Relaxed structures from a DFT study of these cases:
- MoF6 adsorbed on a full inhibitor layer of butanal (bound by butanal → C4H7O* + ½ H2; 5.6 per nm²) on bare TiN(100)
- the reaction MoF6 → MoF6* (between the inhibitors) at a full inhibitor layer of butanal (bound by butanal → C4H7O* + ½ H2; 5.6 per nm²) on bare TiN(100)
- the reaction [C4H7O]* + MoF6 → F* + [C4H7O]MoF5* at a full inhibitor layer of butanal (bound by butanal → C4H7O* + ½ H2; 5.6 per nm²) on bare TiN(100)
- MoF6 adsorbed on a full inhibitor layer of butanal (bound by butanal → C4H7O* + ½ H2; 5.6 per nm²), less one molecule per cell, on bare TiN(100)
- the reaction [C4H7O]* + MoF6 → F* + [C4H7O]MoF5* at a full inhibitor layer of butanal (bound by butanal → C4H7O* + ½ H2; 5.6 per nm²), less one molecule per cell, on bare TiN(100)
- the reaction MoF6 → MoF6* (between the inhibitors) at a full inhibitor layer of butanal (bound by butanal → C4H7O* + ½ H2; 5.6 per nm²), less one molecule per cell, on bare TiN(100)

They can include metastable forms and reference structures, such as a clean host or a free molecule. Learned potentials proposed many of the starting structures, and made any amorphous part.

A slab (C36F6H63MoN80O9Ti80), relaxed in r2SCAN+rVV10 with the first 80 atoms held:
275
Lattice="13.3585 0 0 0 13.3585 0 0 0 27.5" pbc="T T F"
N 0 0 6
N 6.679 0 6
Ti 4.676 0.668 6
Ti 11.355 0.668 6
N 2.672 1.336 6
N 9.351 1.336 6
Ti 0.668 2.004 6
Ti 7.347 2.004 6
N 5.343 2.672 6
N 12.023 2.672 6
Ti 3.34 3.34 6
Ti 10.019 3.34 6
N 1.336 4.008 6
N 8.015 4.008 6
Ti 6.011 4.676 6
Ti 12.691 4.676 6
N 4.008 5.343 6
N 10.687 5.343 6
Ti 2.004 6.011 6
Ti 8.683 6.011 6
N 0 6.679 6
N 6.679 6.679 6
Ti 4.676 7.347 6
Ti 11.355 7.347 6
N 2.672 8.015 6
N 9.351 8.015 6
Ti 0.668 8.683 6
Ti 7.347 8.683 6
N 5.343 9.351 6
N 12.023 9.351 6
Ti 3.34 10.019 6
Ti 10.019 10.019 6
N 1.336 10.687 6
N 8.015 10.687 6
Ti 6.011 11.355 6
Ti 12.691 11.355 6
N 4.008 12.023 6
N 10.687 12.023 6
Ti 2.004 12.691 6
Ti 8.683 12.691 6
Ti 0 0 8.112
Ti 6.679 0 8.112
N 4.676 0.668 8.112
N 11.355 0.668 8.112
Ti 2.672 1.336 8.112
Ti 9.351 1.336 8.112
N 0.668 2.004 8.112
N 7.347 2.004 8.112
Ti 5.343 2.672 8.112
Ti 12.023 2.672 8.112
N 3.34 3.34 8.112
N 10.019 3.34 8.112
Ti 1.336 4.008 8.112
Ti 8.015 4.008 8.112
N 6.011 4.676 8.112
N 12.691 4.676 8.112
Ti 4.008 5.343 8.112
Ti 10.687 5.343 8.112
N 2.004 6.011 8.112
N 8.683 6.011 8.112
Ti 0 6.679 8.112
Ti 6.679 6.679 8.112
N 4.676 7.347 8.112
N 11.355 7.347 8.112
Ti 2.672 8.015 8.112
Ti 9.351 8.015 8.112
N 0.668 8.683 8.112
N 7.347 8.683 8.112
Ti 5.343 9.351 8.112
Ti 12.023 9.351 8.112
N 3.34 10.019 8.112
N 10.019 10.019 8.112
Ti 1.336 10.687 8.112
Ti 8.015 10.687 8.112
N 6.011 11.355 8.112
N 12.691 11.355 8.112
Ti 4.008 12.023 8.112
Ti 10.687 12.023 8.112
N 2.004 12.691 8.112
N 8.683 12.691 8.112
Ti 4.67 0.646 10.206
Ti 11.372 0.675 10.222
N 2.672 1.335 10.226
Ti 0.665 1.992 10.223
Ti 7.342 2.023 10.207
N 5.347 2.664 10.244
N 12.022 2.678 10.23
Ti 3.366 3.349 10.2
Ti 10.01 3.36 10.227
N 1.338 4.003 10.246
Ti 6.005 4.673 10.226
Ti 12.68 4.685 10.216
Ti 2.03 6.006 10.223
Ti 8.692 6.025 10.25
N 13.357 6.682 10.245
Ti 4.686 7.341 10.241
Ti 11.32 7.359 10.23
Ti 0.65 8.688 10.222
Ti 7.358 8.684 10.245
Ti 3.367 10.027 10.218
Ti 10.015 9.986 10.237
N 1.336 10.682 10.23
Ti 6.012 11.325 10.219
Ti 12.68 11.365 10.222
N 10.682 12.019 10.239
Ti 1.988 12.686 10.215
Ti 8.686 12.676 10.222
N 6.683 13.352 10.227
N 13.357 0 10.258
N 9.354 1.339 10.257
N 8.012 4.018 10.251
N 4.013 5.347 10.266
N 10.687 5.351 10.267
N 6.684 6.675 10.297
N 2.672 8.021 10.259
N 9.341 8.013 10.282
N 5.351 9.338 10.278
N 12.019 9.353 10.265
N 8.019 10.683 10.272
N 4.007 12.021 10.253
Ti 6.688 0.003 12.197
Ti 2.661 1.322 12.208
Ti 12.042 2.67 12.218
N 3.347 3.304 12.239
Ti 0.009 6.683 12.22
Ti 1.322 10.698 12.208
Ti 10.692 12.049 12.221
N 4.673 0.657 12.261
N 11.349 0.681 12.345
Ti 9.35 1.357 12.308
N 0.67 1.999 12.338
N 7.348 1.978 12.281
N 10.043 3.354 12.302
Ti 1.347 4.003 12.3
Ti 8.002 3.987 12.329
N 5.995 4.644 12.312
N 12.73 4.669 12.314
N 1.977 6.034 12.297
N 8.687 5.996 12.318
N 4.669 7.317 12.321
N 11.365 7.353 12.306
Ti 2.67 8.023 12.321
N 0.673 8.688 12.343
N 7.328 8.679 12.341
N 10.023 10.041 12.317
N 3.319 10.054 12.274
N 6.014 11.366 12.299
N 12.691 11.368 12.302
N 1.992 12.69 12.298
N 8.692 12.72 12.317
Ti 4.006 5.322 12.448
Ti 6.661 6.642 12.426
Ti 5.357 9.358 12.447
Ti 5.337 2.644 12.478
Ti 10.701 5.343 12.525
Ti 12.032 9.351 12.536
Ti 8.028 10.708 12.548
Ti 4 12.03 12.524
Ti 13.351 0.006 12.56
Ti 9.325 8.013 12.64
F 5.348 2.481 14.256
O 3.569 5.144 14.295
O 10.935 5.402 14.34
O 4.993 9.317 14.331
O 4.013 12.276 14.348
O 8.002 3.654 14.44
F 6.724 6.234 14.425
O 9.223 8.048 14.428
O 12.016 9.453 14.369
O 7.983 10.913 14.355
O 0.01 13.254 14.401
H 2.665 2.7 14.731
C 2.381 4.777 14.723
C 9.079 2.909 14.793
H 3.452 7.166 14.79
C 3.781 9.25 14.826
C 1.935 3.499 14.853
C 2.993 8.143 14.923
H 8.223 0.978 14.968
C 9.133 1.574 14.964
H 9.972 3.514 14.952
H 1.704 5.593 15.009
H 5.536 0.072 15.109
H 11.273 1.5 15.117
H 11.662 7.154 15.131
H 10.334 10.363 15.127
H 0.27 2.213 15.171
H 6.876 8.689 15.218
H 3.38 10.213 15.166
H 0.546 11.418 15.157
C 4.467 13.221 15.19
H 13.243 3.934 15.27
C 11.481 6.098 15.343
H 10.514 13.306 15.306
H 0.944 7.588 15.369
C 11.329 9.989 15.381
H 6.24 11.208 15.377
C 7.306 11.434 15.383
C 0.364 12.466 15.419
C 0.634 3.18 15.531
C 10.4 1.008 15.56
H 1.325 9.265 15.635
C 8.825 8.208 15.708
C 1.733 8.253 15.741
F 5.388 4.329 15.872
Mo 7.138 4.821 15.908
C 7.576 8.551 16.031
H 2.659 0.305 16.13
C 3.72 0.532 16.071
F 8.834 5.523 16.06
H 8.958 12.283 16.319
H 9.61 8.013 16.432
C 7.883 12.141 16.361
C 11.729 5.557 16.541
C 11.804 10.041 16.629
H 11.469 4.511 16.691
C 0.507 12.905 16.675
H 5.356 1.689 16.788
H 3.842 2.54 16.772
H 12.791 9.626 16.817
H 0.302 0.597 16.863
C 4.289 1.564 16.989
C 10.438 1.2 17.077
C 0.786 3.14 17.055
F 7.522 3.43 17.114
C 2.013 7.96 17.216
H 10.414 2.266 17.319
F 6.661 5.973 17.322
H 2.39 6.942 17.348
H 1.535 2.407 17.356
H 1.111 4.113 17.428
C 7.029 8.768 17.398
H 6.089 12.453 17.449
H 7.189 0.458 17.476
H 11.342 0.76 17.503
H 13.199 2.885 17.541
H 12.292 7.372 17.479
H 6.113 8.176 17.487
H 6.703 9.815 17.468
C 7.148 12.72 17.522
H 9.572 0.748 17.559
H 2.778 8.642 17.592
H 10.004 10.672 17.562
C 12.223 6.308 17.727
H 0.807 11.04 17.68
H 1.117 8.072 17.829
C 11.078 10.665 17.772
C 1.04 12.101 17.818
H 2.137 12.164 17.82
H 11.375 11.719 17.858
H 13.234 5.981 17.996
C 4.062 1.234 18.464
H 8.247 7.385 18.513
H 8.866 9.043 18.521
C 7.96 8.436 18.55
H 4.531 0.286 18.735
H 2.996 1.146 18.692
H 10.298 6.452 18.721
C 11.308 6.101 18.935
C 7.712 12.274 18.874
H 7.639 11.193 18.997
H 8.766 12.545 18.969
H 4.478 2.015 19.103
H 11.044 8.919 19.064
C 11.358 9.963 19.097
H 11.24 5.041 19.189
C 0.536 12.593 19.172
H 0.802 0.284 19.32
H 12.427 9.98 19.326
H 12.809 12.516 19.252
H 7.471 8.615 19.51
H 7.172 12.751 19.693
H 11.683 6.633 19.812
H 10.832 10.447 19.922
H 0.976 12.021 19.99

A slab (C36F6H63MoN80O9Ti80, net moment 1.6 μB), relaxed in r2SCAN+rVV10 with the first 80 atoms held:
275
Lattice="13.3585 0 0 0 13.3585 0 0 0 27.5" pbc="T T F"
N 0 0 6
N 6.679 0 6
Ti 4.676 0.668 6
Ti 11.355 0.668 6
N 2.672 1.336 6
N 9.351 1.336 6
Ti 0.668 2.004 6
Ti 7.347 2.004 6
N 5.343 2.672 6
N 12.023 2.672 6
Ti 3.34 3.34 6
Ti 10.019 3.34 6
N 1.336 4.008 6
N 8.015 4.008 6
Ti 6.011 4.676 6
Ti 12.691 4.676 6
N 4.008 5.343 6
N 10.687 5.343 6
Ti 2.004 6.011 6
Ti 8.683 6.011 6
N 0 6.679 6
N 6.679 6.679 6
Ti 4.676 7.347 6
Ti 11.355 7.347 6
N 2.672 8.015 6
N 9.351 8.015 6
Ti 0.668 8.683 6
Ti 7.347 8.683 6
N 5.343 9.351 6
N 12.023 9.351 6
Ti 3.34 10.019 6
Ti 10.019 10.019 6
N 1.336 10.687 6
N 8.015 10.687 6
Ti 6.011 11.355 6
Ti 12.691 11.355 6
N 4.008 12.023 6
N 10.687 12.023 6
Ti 2.004 12.691 6
Ti 8.683 12.691 6
Ti 0 0 8.112
Ti 6.679 0 8.112
N 4.676 0.668 8.112
N 11.355 0.668 8.112
Ti 2.672 1.336 8.112
Ti 9.351 1.336 8.112
N 0.668 2.004 8.112
N 7.347 2.004 8.112
Ti 5.343 2.672 8.112
Ti 12.023 2.672 8.112
N 3.34 3.34 8.112
N 10.019 3.34 8.112
Ti 1.336 4.008 8.112
Ti 8.015 4.008 8.112
N 6.011 4.676 8.112
N 12.691 4.676 8.112
Ti 4.008 5.343 8.112
Ti 10.687 5.343 8.112
N 2.004 6.011 8.112
N 8.683 6.011 8.112
Ti 0 6.679 8.112
Ti 6.679 6.679 8.112
N 4.676 7.347 8.112
N 11.355 7.347 8.112
Ti 2.672 8.015 8.112
Ti 9.351 8.015 8.112
N 0.668 8.683 8.112
N 7.347 8.683 8.112
Ti 5.343 9.351 8.112
Ti 12.023 9.351 8.112
N 3.34 10.019 8.112
N 10.019 10.019 8.112
Ti 1.336 10.687 8.112
Ti 8.015 10.687 8.112
N 6.011 11.355 8.112
N 12.691 11.355 8.112
Ti 4.008 12.023 8.112
Ti 10.687 12.023 8.112
N 2.004 12.691 8.112
N 8.683 12.691 8.112
Ti 4.67 0.646 10.206
Ti 11.371 0.675 10.222
N 2.672 1.336 10.227
Ti 0.664 1.992 10.223
Ti 7.342 2.023 10.206
N 5.347 2.665 10.244
N 12.022 2.678 10.23
Ti 3.366 3.35 10.199
Ti 10.01 3.359 10.227
N 1.338 4.004 10.247
Ti 6.006 4.674 10.224
Ti 12.68 4.685 10.216
Ti 2.03 6.006 10.223
Ti 8.691 6.025 10.248
N 13.357 6.682 10.245
Ti 4.687 7.341 10.239
Ti 11.32 7.359 10.23
Ti 0.65 8.688 10.222
Ti 7.357 8.683 10.243
Ti 3.367 10.027 10.218
Ti 10.015 9.986 10.237
N 1.336 10.682 10.231
Ti 6.012 11.325 10.219
Ti 12.68 11.365 10.223
N 10.682 12.019 10.24
Ti 1.988 12.686 10.215
Ti 8.686 12.677 10.222
N 6.683 13.352 10.228
N 13.357 0 10.258
N 9.354 1.339 10.258
N 8.012 4.018 10.252
N 4.013 5.347 10.266
N 10.687 5.35 10.266
N 6.685 6.675 10.3
N 2.673 8.021 10.26
N 9.341 8.013 10.281
N 5.351 9.338 10.278
N 12.019 9.353 10.265
N 8.019 10.682 10.272
N 4.008 12.021 10.252
Ti 6.687 0.001 12.198
Ti 2.661 1.322 12.208
Ti 12.042 2.67 12.219
N 3.347 3.304 12.237
Ti 0.009 6.683 12.22
Ti 1.322 10.698 12.208
Ti 10.692 12.049 12.222
N 4.674 0.657 12.26
N 11.349 0.681 12.345
Ti 9.349 1.358 12.317
N 0.67 2 12.339
N 7.348 1.978 12.276
N 10.042 3.355 12.301
Ti 1.348 4.003 12.301
Ti 8.003 3.989 12.334
N 5.995 4.644 12.309
N 12.73 4.669 12.313
N 1.977 6.035 12.296
N 8.686 5.994 12.315
N 4.671 7.317 12.317
N 11.365 7.353 12.304
Ti 2.668 8.024 12.322
N 0.673 8.688 12.344
N 7.327 8.676 12.34
N 10.024 10.041 12.316
N 3.319 10.054 12.274
N 6.015 11.366 12.298
N 12.691 11.368 12.301
N 1.992 12.69 12.298
N 8.692 12.72 12.317
Ti 5.358 9.356 12.448
Ti 5.337 2.644 12.481
Ti 4.007 5.323 12.451
Ti 10.702 5.343 12.529
Ti 6.663 6.641 12.452
Ti 12.031 9.351 12.538
Ti 8.03 10.708 12.55
Ti 4 12.029 12.527
Ti 13.351 0.006 12.563
Ti 9.325 8.01 12.639
F 5.343 2.476 14.254
O 3.566 5.148 14.288
O 10.94 5.412 14.336
O 4.997 9.316 14.329
O 4.017 12.278 14.347
O 7.984 3.665 14.433
F 6.717 6.268 14.415
O 9.222 8.039 14.424
O 12.011 9.456 14.368
O 7.983 10.912 14.354
O 0.012 13.25 14.401
H 2.675 2.702 14.733
C 2.381 4.777 14.722
C 9.061 2.93 14.79
H 3.46 7.166 14.796
C 3.786 9.25 14.825
H 8.227 0.988 14.943
C 9.132 1.591 14.94
C 1.941 3.497 14.854
C 2.999 8.143 14.926
H 9.946 3.541 14.969
H 1.703 5.591 15.01
H 5.542 0.069 15.111
H 11.272 1.536 15.104
H 11.669 7.165 15.122
H 10.325 10.357 15.13
H 0.281 2.205 15.175
H 6.891 8.712 15.23
H 3.385 10.214 15.165
H 0.544 11.415 15.158
C 4.473 13.219 15.192
H 13.249 3.925 15.273
C 11.493 6.108 15.336
H 10.526 13.336 15.293
H 0.953 7.584 15.385
C 11.323 9.99 15.382
H 6.249 11.206 15.391
C 7.314 11.436 15.386
C 0.367 12.463 15.42
C 10.401 1.037 15.545
C 0.642 3.174 15.534
H 1.329 9.265 15.636
C 8.832 8.187 15.708
C 1.741 8.255 15.748
F 5.358 4.311 15.895
Mo 7.128 4.828 15.949
C 7.591 8.552 16.038
H 2.666 0.3 16.133
C 3.727 0.528 16.076
F 8.873 5.477 16.129
H 8.971 12.299 16.301
H 9.614 7.964 16.426
C 7.897 12.152 16.354
C 11.753 5.566 16.53
C 11.803 10.048 16.628
H 11.492 4.521 16.681
C 0.512 12.904 16.675
H 5.361 1.688 16.795
H 3.849 2.535 16.779
H 12.794 9.639 16.811
H 0.309 0.595 16.862
C 4.295 1.558 16.995
C 10.434 1.233 17.062
C 0.795 3.137 17.058
F 7.503 3.393 17.125
C 2.03 7.975 17.224
H 10.395 2.298 17.303
F 6.651 5.982 17.344
H 1.546 2.405 17.36
H 1.119 4.11 17.43
H 2.412 6.96 17.362
C 7.054 8.768 17.41
H 7.211 0.474 17.466
H 9.57 0.772 17.542
H 11.341 0.803 17.491
H 13.209 2.88 17.544
H 12.313 7.382 17.468
H 6.13 8.189 17.501
H 6.744 9.819 17.485
H 6.11 12.469 17.451
C 7.169 12.736 17.517
H 2.795 8.663 17.59
H 10.005 10.671 17.567
C 12.252 6.317 17.713
H 0.812 11.039 17.68
H 1.137 8.09 17.841
C 11.08 10.669 17.773
C 1.044 12.099 17.818
H 2.142 12.163 17.819
H 11.373 11.725 17.858
H 13.267 5.995 17.975
C 4.067 1.225 18.47
H 8.265 7.365 18.508
H 8.897 9.019 18.528
C 7.987 8.418 18.555
H 4.535 0.275 18.739
H 3.002 1.139 18.698
H 10.329 6.44 18.716
C 11.345 6.101 18.926
C 7.74 12.293 18.867
H 7.667 11.212 18.994
H 8.795 12.564 18.956
H 4.485 2.004 19.109
H 11.059 8.922 19.064
C 11.369 9.968 19.097
H 11.289 5.04 19.18
C 0.541 12.592 19.172
H 0.81 0.282 19.32
H 12.439 9.99 19.321
H 12.813 12.518 19.251
H 7.502 8.593 19.518
H 7.205 12.774 19.687
H 11.719 6.637 19.8
H 10.843 10.449 19.924
H 0.979 12.019 19.99
